Relaxed crystal structures

TiTaCr (P3m1), relaxed in r2SCAN:
{"group": "P3m1", "cell": {"a": 4.456, "c": 2.817}, "sites": [["Ti", "1a", 0, 0, 0], ["Ta", "1b", "1/3", "2/3", 0.4156], ["Cr", "1c", "2/3", "1/3", 0.6984]]}

TiTaCr (P4/nmm), relaxed in r2SCAN:
{"group": "P4/nmm", "origin": 2, "cell": {"a": 2.929, "c": 11.154}, "sites": [["Cr", "2c", 0.25, 0.25, 0.0614], ["Ti", "2c", 0.25, 0.25, 0.7873], ["Ta", "2c", 0.25, 0.25, 0.3972]]}

TiTaCr (Cmmm), relaxed in r2SCAN:
{"group": "Cmmm", "cell": {"a": 13.839, "b": 13.752, "c": 5.118}, "sites": [["Cr", "2a", 0, 0, 0], ["Cr", "2c", 0.5, 0, 0.5], ["Ta", "4g", 0.3991, 0, 0], ["Ti", "4j", 0, 0.1059, 0.5], ["Ta", "8p", 0.2983, 0.1685, 0], ["Ta", "8q", 0.6673, 0.2982, 0.5], ["Cr", "8p", 0.4028, 0.3439, 0], ["Cr", "8q", 0.8436, 0.4037, 0.5], ["Ti", "8o", 0.1901, 0, 0.2523], ["Ti", "8n", 0, 0.3165, 0.2471]]}

TiTaCr (P3m1), relaxed in r2SCAN:
{"group": "P3m1", "cell": {"a": 4.781, "c": 54.177}, "sites": [["Cr", "3d", 0.5006, 0.4994, 0], ["Ti", "1a", 0, 0, 0.0283], ["Cr", "1b", "1/3", "2/3", 0.0372], ["Ti", "1c", "2/3", "1/3", 0.0462], ["Cr", "3d", 0.1666, 0.8334, 0.0739], ["Ti", "1c", "2/3", "1/3", 0.1013], ["Cr", "1a", 0, 0, 0.1105], ["Ti", "1b", "1/3", "2/3", 0.1197], ["Cr", "3d", 0.8333, 0.1667, 0.1471], ["Ti", "1b", "1/3", "2/3", 0.1746], ["Cr", "1c", "2/3", "1/3", 0.1837], ["Ti", "1a", 0, 0, 0.1929], ["Cr", "3d", 0.5, 0.5, 0.2204], ["Ti", "1a", 0, 0, 0.2479], ["Cr", "1b", "1/3", "2/3", 0.257], ["Ti", "1c", "2/3", "1/3", 0.2662], ["Cr", "3d", 0.1667, 0.8333, 0.2937], ["Ti", "1c", "2/3", "1/3", 0.3212], ["Cr", "1a", 0, 0, 0.3303], ["Ti", "1b", "1/3", "2/3", 0.3393], ["Cr", "3d", 0.833, 0.167, 0.3675], ["Ti", "1b", "1/3", "2/3", 0.3922], ["Ta", "1b", "1/3", "2/3", 0.4406], ["Ta", "1b", "1/3", "2/3", 0.4892], ["Ta", "1b", "1/3", "2/3", 0.5402], ["Ta", "1b", "1/3", "2/3", 0.5907], ["Ta", "1b", "1/3", "2/3", 0.6411], ["Ta", "1b", "1/3", "2/3", 0.6916], ["Ta", "1b", "1/3", "2/3", 0.7423], ["Ta", "1b", "1/3", "2/3", 0.793], ["Ta", "1b", "1/3", "2/3", 0.8435], ["Ta", "1b", "1/3", "2/3", 0.8953], ["Ta", "1b", "1/3", "2/3", 0.9511], ["Ti", "1c", "2/3", "1/3", 0.4088], ["Ti", "1c", "2/3", "1/3", 0.4589], ["Ti", "1c", "2/3", "1/3", 0.5072], ["Ti", "1c", "2/3", "1/3", 0.5571], ["Ti", "1c", "2/3", "1/3", 0.6077], ["Ti", "1c", "2/3", "1/3", 0.6579], ["Ti", "1c", "2/3", "1/3", 0.7082], ["Ti", "1c", "2/3", "1/3", 0.7585], ["Ti", "1c", "2/3", "1/3", 0.8089], ["Ti", "1c", "2/3", "1/3", 0.859], ["Ti", "1c", "2/3", "1/3", 0.9076], ["Ti", "1c", "2/3", "1/3", 0.9579], ["Ta", "1a", 0, 0, 0.4161], ["Ta", "1a", 0, 0, 0.4713], ["Ta", "1a", 0, 0, 0.5232], ["Ta", "1a", 0, 0, 0.5734], ["Ta", "1a", 0, 0, 0.6241], ["Ta", "1a", 0, 0, 0.6748], ["Ta", "1a", 0, 0, 0.7251], ["Ta", "1a", 0, 0, 0.7756], ["Ta", "1a", 0, 0, 0.8261], ["Ta", "1a", 0, 0, 0.8766], ["Ta", "1a", 0, 0, 0.9254], ["Ta", "1a", 0, 0, 0.975]]}

TiTaCr (C2/c), relaxed in r2SCAN:
{"group": "C2/c", "cell": {"a": 2.881, "b": 99.394, "c": 8.133, "beta": 90.08}, "sites": [["Ta", "4e", 0, 0.0116, 0.25], ["Ta", "8f", 0.3343, 0.0117, 0.5833], ["Ta", "4e", 0, 0.9649, 0.25], ["Ta", "8f", 0.6656, 0.0351, 0.4169], ["Ta", "4e", 0, 0.0584, 0.25], ["Ta", "8f", 0.3391, 0.0586, 0.5837], ["Ta", "4e", 0, 0.9179, 0.25], ["Ta", "8f", 0.6645, 0.0815, 0.4143], ["Ti", "4e", 0, 0.1052, 0.25], ["Ti", "8f", 0.4797, 0.1046, 0.5818], ["Ti", "4e", 0, 0.8722, 0.25], ["Ti", "8f", 0.5009, 0.1277, 0.4161], ["Ti", "4e", 0, 0.1507, 0.25], ["Ti", "8f", 0.4997, 0.1502, 0.5806], ["Ti", "4e", 0, 0.8273, 0.25], ["Ti", "8f", 0.4994, 0.1738, 0.4345], ["Cr", "4e", 0, 0.697, 0.25], ["Cr", "4e", 0, 0.3039, 0.25], ["Cr", "8f", -0.0002, 0.1967, 0.5042], ["Cr", "4e", 0, 0.2181, 0.25], ["Cr", "4e", 0, 0.7819, 0.25], ["Cr", "8f", 0.5, 0.2181, 0.5013], ["Cr", "4e", 0, 0.7393, 0.25], ["Cr", "4e", 0, 0.2606, 0.25], ["Cr", "8f", 0, 0.2394, 0.5001]]}

TiTaCr (C2), relaxed in r2SCAN:
{"group": "C2", "cell": {"a": 2.877, "b": 99.414, "c": 8.133, "beta": 89.85}, "sites": [["Ta", "2a", 0, 0, 0], ["Ta", "4c", 0.4106, -0.0002, 0.3221], ["Ta", "2b", 0, 0.0228, 0.5], ["Ta", "4c", 0.6726, 0.0236, 0.1658], ["Ta", "2a", 0, 0.0466, 0], ["Ta", "4c", 0.3346, 0.0465, 0.3346], ["Ta", "2b", 0, 0.07, 0.5], ["Ta", "4c", 0.6655, 0.07, 0.1669], ["Ta", "2a", 0, 0.0933, 0], ["Ta", "4c", 0.334, 0.0934, 0.3333], ["Ta", "2b", 0, 0.1168, 0.5], ["Ta", "4c", 0.6657, 0.1168, 0.1669], ["Ta", "2a", 0, 0.1401, 0], ["Ta", "4c", 0.3385, 0.1402, 0.3339], ["Ta", "2b", 0, 0.1638, 0.5], ["Ta", "4c", 0.6635, 0.1632, 0.1641], ["Ti", "2a", 0, 0.1868, 0], ["Ti", "4c", 0.4784, 0.1864, 0.3317], ["Ti", "2b", 0, 0.2095, 0.5], ["Ti", "4c", 0.5002, 0.2095, 0.1668], ["Ti", "2a", 0, 0.2322, 0], ["Ti", "4c", 0.4997, 0.2322, 0.3334], ["Ti", "2b", 0, 0.2551, 0.5], ["Ti", "4c", 0.5001, 0.255, 0.1665], ["Ti", "2a", 0, 0.2779, 0], ["Ti", "4c", 0.5, 0.2778, 0.3334], ["Ti", "2b", 0, 0.3006, 0.5], ["Ti", "4c", 0.4999, 0.3006, 0.1661], ["Ti", "2a", 0, 0.3238, 0], ["Ti", "4c", 0.5, 0.3232, 0.3307], ["Ti", "2b", 0, 0.3457, 0.5], ["Ti", "4c", 0.5015, 0.3469, 0.184], ["Cr", "2a", 0, 0.87, 0], ["Cr", "2b", 0, 0.8692, 0.5], ["Cr", "4c", 0.0002, 0.3698, 0.2542], ["Cr", "2a", 0, 0.3911, 0], ["Cr", "2b", 0, 0.3911, 0.5], ["Cr", "4c", 0.5, 0.3911, 0.2513], ["Cr", "2a", 0, 0.9124, 0], ["Cr", "2b", 0, 0.9124, 0.5], ["Cr", "4c", -0.0003, 0.4124, 0.2502], ["Cr", "2a", 0, 0.4336, 0], ["Cr", "2b", 0, 0.4337, 0.5], ["Cr", "4c", 0.4988, 0.4337, 0.2499], ["Cr", "2a", 0, 0.9549, 0], ["Cr", "2b", 0, 0.955, 0.5], ["Cr", "4c", -0.0036, 0.4549, 0.2488], ["Cr", "2a", 0, 0.4767, 0], ["Cr", "2b", 0, 0.476, 0.5], ["Cr", "4c", 0.4804, 0.476, 0.2469]]}

TiTaCr (P3m1), relaxed in r2SCAN:
{"group": "P3m1", "cell": {"a": 4.792, "c": 54.96}, "sites": [["Cr", "3d", 0.4992, 0.5008, 0], ["Ta", "1a", 0, 0, 0.0282], ["Cr", "1b", "1/3", "2/3", 0.0371], ["Ta", "1c", "2/3", "1/3", 0.0464], ["Cr", "3d", 0.1669, 0.8331, 0.074], ["Ta", "1c", "2/3", "1/3", 0.1015], ["Cr", "1a", 0, 0, 0.1109], ["Ta", "1b", "1/3", "2/3", 0.1201], ["Cr", "3d", 0.8333, 0.1667, 0.1477], ["Ta", "1b", "1/3", "2/3", 0.1752], ["Cr", "1c", "2/3", "1/3", 0.1845], ["Ta", "1a", 0, 0, 0.1938], ["Cr", "3d", 0.5001, 0.4999, 0.2213], ["Ta", "1a", 0, 0, 0.2488], ["Cr", "1b", "1/3", "2/3", 0.2581], ["Ta", "1c", "2/3", "1/3", 0.2674], ["Cr", "3d", 0.1664, 0.8336, 0.2949], ["Ta", "1c", "2/3", "1/3", 0.3225], ["Cr", "1a", 0, 0, 0.3319], ["Ta", "1b", "1/3", "2/3", 0.3408], ["Cr", "3d", 0.8342, 0.1658, 0.369], ["Ta", "1b", "1/3", "2/3", 0.3939], ["Ta", "1c", "2/3", "1/3", 0.4109], ["Ta", "1a", 0, 0, 0.4201], ["Ta", "1b", "1/3", "2/3", 0.4438], ["Ta", "1c", "2/3", "1/3", 0.4608], ["Ta", "1a", 0, 0, 0.474], ["Ta", "1b", "1/3", "2/3", 0.4936], ["Ti", "1c", "2/3", "1/3", 0.5132], ["Ti", "1a", 0, 0, 0.5215], ["Ti", "1b", "1/3", "2/3", 0.5433], ["Ti", "1c", "2/3", "1/3", 0.5665], ["Ti", "1a", 0, 0, 0.5694], ["Ti", "1b", "1/3", "2/3", 0.593], ["Ti", "1c", "2/3", "1/3", 0.6175], ["Ti", "1a", 0, 0, 0.6185], ["Ti", "1b", "1/3", "2/3", 0.643], ["Ti", "1c", "2/3", "1/3", 0.6678], ["Ti", "1a", 0, 0, 0.668], ["Ti", "1b", "1/3", "2/3", 0.693], ["Ti", "1c", "2/3", "1/3", 0.7179], ["Ti", "1a", 0, 0, 0.7181], ["Ti", "1b", "1/3", "2/3", 0.7429], ["Ti", "1c", "2/3", "1/3", 0.7676], ["Ti", "1a", 0, 0, 0.7684], ["Ti", "1b", "1/3", "2/3", 0.793], ["Ti", "1c", "2/3", "1/3", 0.8165], ["Ti", "1a", 0, 0, 0.8193], ["Ti", "1b", "1/3", "2/3", 0.843], ["Ti", "1c", "2/3", "1/3", 0.8643], ["Ti", "1a", 0, 0, 0.8725], ["Ta", "1b", "1/3", "2/3", 0.8936], ["Ta", "1c", "2/3", "1/3", 0.91], ["Ta", "1a", 0, 0, 0.9245], ["Ta", "1b", "1/3", "2/3", 0.9494], ["Ta", "1c", "2/3", "1/3", 0.9581], ["Ta", "1a", 0, 0, 0.9749]]}

TiTaCr (Imma), relaxed in r2SCAN:
{"group": "Imma", "cell": {"a": 4.993, "b": 5.265, "c": 7.195}, "sites": [["Ti", "4a", 0, 0, 0], ["Cr", "4c", 0.25, 0.25, 0.25], ["Ta", "4e", 0, 0.25, 0.626]]}

TiTaCr (Imma), relaxed in r2SCAN:
{"group": "Imma", "cell": {"a": 4.992, "b": 5.529, "c": 7.092}, "sites": [["Ta", "4a", 0, 0, 0], ["Cr", "4c", 0.25, 0.25, 0.25], ["Ti", "4e", 0, 0.25, 0.6241]]}

TiTaCr (P4122), relaxed in r2SCAN:
{"group": "P4_122", "cell": {"a": 5.134, "c": 7.161}, "sites": [["Ti", "4a", 0, 0.2699, 0], ["Cr", "4b", 0.5, 0.2683, 0], ["Ta", "4c", 0.2466, 0.2466, 0.375]]}

TiTaCr (Cmcm), relaxed in r2SCAN:
{"group": "Cmcm", "cell": {"a": 5.277, "b": 8.836, "c": 8.082}, "sites": [["Cr", "4a", 0, 0, 0], ["Cr", "4c", 0, 0.8344, 0.25], ["Ti", "8g", 0.2561, 0.0849, 0.25], ["Ta", "8f", 0, 0.3318, 0.0613]]}

TiTaCr (Cmcm), relaxed in r2SCAN:
{"group": "Cmcm", "cell": {"a": 5.05, "b": 8.989, "c": 8.339}, "sites": [["Ti", "4a", 0, 0, 0], ["Ti", "4c", 0, 0.8177, 0.25], ["Cr", "8g", 0.2569, 0.0788, 0.25], ["Ta", "8f", 0, 0.3332, 0.063]]}

TiTaCr (Cmcm), relaxed in r2SCAN:
{"group": "Cmcm", "cell": {"a": 15.188, "b": 8.775, "c": 8.499}, "sites": [["Ti", "4a", 0, 0, 0], ["Ti", "8e", 0.3351, 0, 0], ["Ti", "4c", 0, 0.8227, 0.25], ["Ti", "8g", 0.2448, 0.0878, 0.25], ["Cr", "8g", 0.0817, 0.0931, 0.25], ["Cr", "8g", 0.3387, 0.8317, 0.25], ["Cr", "8g", 0.4204, 0.0777, 0.25], ["Ta", "8f", 0, 0.3358, 0.0631], ["Ta", "16h", 0.3335, 0.3312, 0.0608]]}

TiTaCr (C2), relaxed in r2SCAN:
{"group": "C2", "cell": {"a": 8.702, "b": 5.029, "c": 17.146, "beta": 99.73}, "sites": [["Ti", "2a", 0, 0, 0], ["Ti", "2b", 0, 0.4083, 0.5], ["Ti", "4c", 0.0062, 0.2508, 0.7646], ["Ti", "4c", 0.1237, 0.511, 0.3645], ["Ti", "4c", 0.2001, 0.808, 0.5002], ["Ta", "4c", 0.0268, 0.5016, 0.088], ["Ta", "4c", 0.0387, 0.0046, 0.6178], ["Ta", "4c", 0.2146, -0.0009, 0.1479], ["Ta", "4c", 0.2246, 0.5064, 0.6721], ["Cr", "4c", 0.0074, 0.7535, 0.7641], ["Cr", "4c", 0.137, 0.9929, 0.8831], ["Cr", "4c", 0.2447, 0.5015, 0.2361], ["Cr", "4c", 0.2502, 0.7489, 0.0003]]}

TiTaCr (C2/m), no spin, relaxed in r2SCAN:
{"group": "C2/m", "cell": {"a": 8.848, "b": 4.945, "c": 17.124, "beta": 101.01}, "sites": [["Ti", "2a", 0, 0, 0], ["Ti", "2d", 0, 0.5, 0.5], ["Ti", "4f", 0.25, 0.25, 0.5], ["Ti", "4i", 0.2462, 0.5, 0.2386], ["Ti", "4i", 0.1119, 0.5, 0.3618], ["Cr", "8j", 0.006, 0.7541, 0.7632], ["Cr", "4i", 0.1267, 0, 0.8812], ["Cr", "4e", 0.25, 0.25, 0], ["Ta", "4i", 0.0284, 0.5, 0.0895], ["Ta", "4i", 0.0377, 0, 0.608], ["Ta", "4i", 0.2193, 0, 0.1485], ["Ta", "4i", 0.2257, 0.5, 0.67]]}
